Crystal record: Fr2NiCl6 (Fm-3m)

The starting structure is a guess, made by putting other elements into another crystal's structure, with its cell estimated from like compounds, by learned potentials and a fit to DFT's volumes.

How was it computed?
HSE06: hybrid DFT (our DFT code), gave the structure
r2SCAN: meta-GGA DFT (our DFT code), relaxed for itself
HISS+SOC: hybrid DFT (our DFT code), at the HSE06 geometry

Computing times, on virtual CPUs of a shared Intel Xeon server
Method | k-points | One run
HSE06 (our DFT code) | 5×5×5 | 2 min on 6 CPUs
HSE06 (VASP) | 2×2×2 | not given
r2SCAN (our DFT code) | 5×5×5 | 73 s on 1 CPU
r2SCAN+rVV10 (our DFT code) | 5×5×5 | 39 s on 1 CPU
HISS+SOC (our DFT code) | 2×2×2 | 9.7 min on 2 CPUs
One run is the wall time to compute the 9-atom cell from scratch, at fixed geometry with those k-points, plus any analysis of its bands, orbitals and charges, which differs between methods. Semilocal runs correct the energies, forces and stresses of HSE06 (VASP) and HISS+SOC (our DFT code) for a coarse k-mesh, and a single run's time leaves them out.

The properties listed below are for a state with no moment on Ni. HISS is a doubly range-separated hybrid on PBE, with exact exchange only at middle range.

Where are the atoms?
The crystal is cubic (Fm-3m). Its primitive cell in extended XYZ format, in Å:
9
Lattice="0 5.2855 5.2855 5.2855 0 5.2855 5.2855 5.2855 0" pbc="T T T"
Cl 2.222 5.285 5.285
Cl 8.349 5.285 5.285
Cl 5.285 2.222 5.285
Cl 5.285 8.349 5.285
Cl 5.285 5.285 2.222
Cl 5.285 5.285 8.349
Ni 0 0 0
Fr 2.643 2.643 2.643
Fr 7.928 7.928 7.928

Ni has 6 Cl at 2.22 Å.

What does the calculation predict?
Property | Method and value
Band gap (eV) | HSE06 gives 2.14, r2SCAN gives 1.03, HISS+SOC gives 2.63
Formation energy (eV/atom) | HSE06 gives −1.264, r2SCAN gives −1.415
Volume per atom (Å³) | HSE06 gives 32.81, r2SCAN gives 31.55
Harmonic-mean electron mass (m_e) | r2SCAN gives 1.496, HISS+SOC gives 1.465

In HSE06 the gap is nearly direct; the valence edge is mainly Cl p; the conduction edge is mainly Ni d and Cl p.

What is known of its stability?
At 0 K, PBEsol in our DFT code finds no imaginary vibration at the zone centre.